Relaxed structures: Fm-3m MgS(100) on I4/mmm Ba2SnO4(001)

5 cells of MgS(100) on 4 of Ba2SnO4(001), with [031] along [010]; the film is strained by +1.2% and +1.2% in the plane and −0.5% along its normal. The learned potential PET-MAD placed the film on the substrate, for up to three pairs of terminations. DFT then relaxed up to 6 Å on each side of the interface, with the rest of the substrate held and the rest of the film rigid, and the same atoms of each slab alone.

The strained slab of Fm-3m MgS(100) alone (35 Mg and 35 S atoms), relaxed in r2SCAN+rVV10:
70
Lattice="8.2876 0 0 0 8.2876 0 0 0 28.8" pbc="T T F"
S 1.628 0.773 6.588
S 4.944 2.43 6.588
S 8.258 4.088 6.588
S 3.286 5.745 6.588
S 6.601 7.403 6.588
Mg 7.429 1.603 6.772
Mg 2.457 3.26 6.772
Mg 5.772 4.918 6.772
Mg 0.799 6.575 6.772
Mg 4.114 8.233 6.772
Mg 1.629 0.775 9.198
Mg 4.944 2.433 9.198
Mg 8.259 4.09 9.198
Mg 3.286 5.748 9.198
Mg 6.601 7.405 9.198
S 7.43 1.604 9.262
S 2.458 3.261 9.262
S 5.772 4.919 9.262
S 0.8 6.576 9.262
S 4.115 8.234 9.262
S 1.629 0.779 11.822
Mg 7.431 1.608 11.822
S 4.944 2.436 11.822
Mg 2.458 3.265 11.822
S 8.259 4.094 11.822
Mg 5.773 4.923 11.822
S 3.287 5.751 11.822
Mg 0.801 6.58 11.822
S 6.602 7.409 11.822
Mg 4.115 8.238 11.822
Mg 1.629 0.779 14.4
S 7.431 1.608 14.4
Mg 4.944 2.436 14.4
S 2.458 3.265 14.4
Mg 8.259 4.094 14.4
S 5.773 4.923 14.4
Mg 3.287 5.751 14.4
S 0.801 6.58 14.4
Mg 6.602 7.409 14.4
S 4.115 8.238 14.4
S 1.629 0.779 16.978
Mg 7.431 1.608 16.978
S 4.944 2.436 16.978
Mg 2.458 3.265 16.978
S 8.259 4.094 16.978
Mg 5.773 4.923 16.978
S 3.287 5.751 16.978
Mg 0.801 6.58 16.978
S 6.602 7.409 16.978
Mg 4.115 8.238 16.978
S 7.43 1.604 19.526
S 2.458 3.261 19.526
S 5.772 4.919 19.526
S 0.8 6.577 19.526
S 4.115 8.234 19.526
Mg 1.631 0.778 19.601
Mg 4.946 2.436 19.601
Mg 8.261 4.093 19.601
Mg 3.288 5.751 19.601
Mg 6.604 7.408 19.601
Mg 7.43 1.607 22.019
Mg 2.457 3.264 22.019
Mg 5.772 4.922 22.019
Mg 0.8 6.579 22.019
Mg 4.115 8.237 22.019
S 1.629 0.775 22.198
S 4.944 2.433 22.198
S 8.259 4.09 22.198
S 3.286 5.748 22.198
S 6.601 7.405 22.198
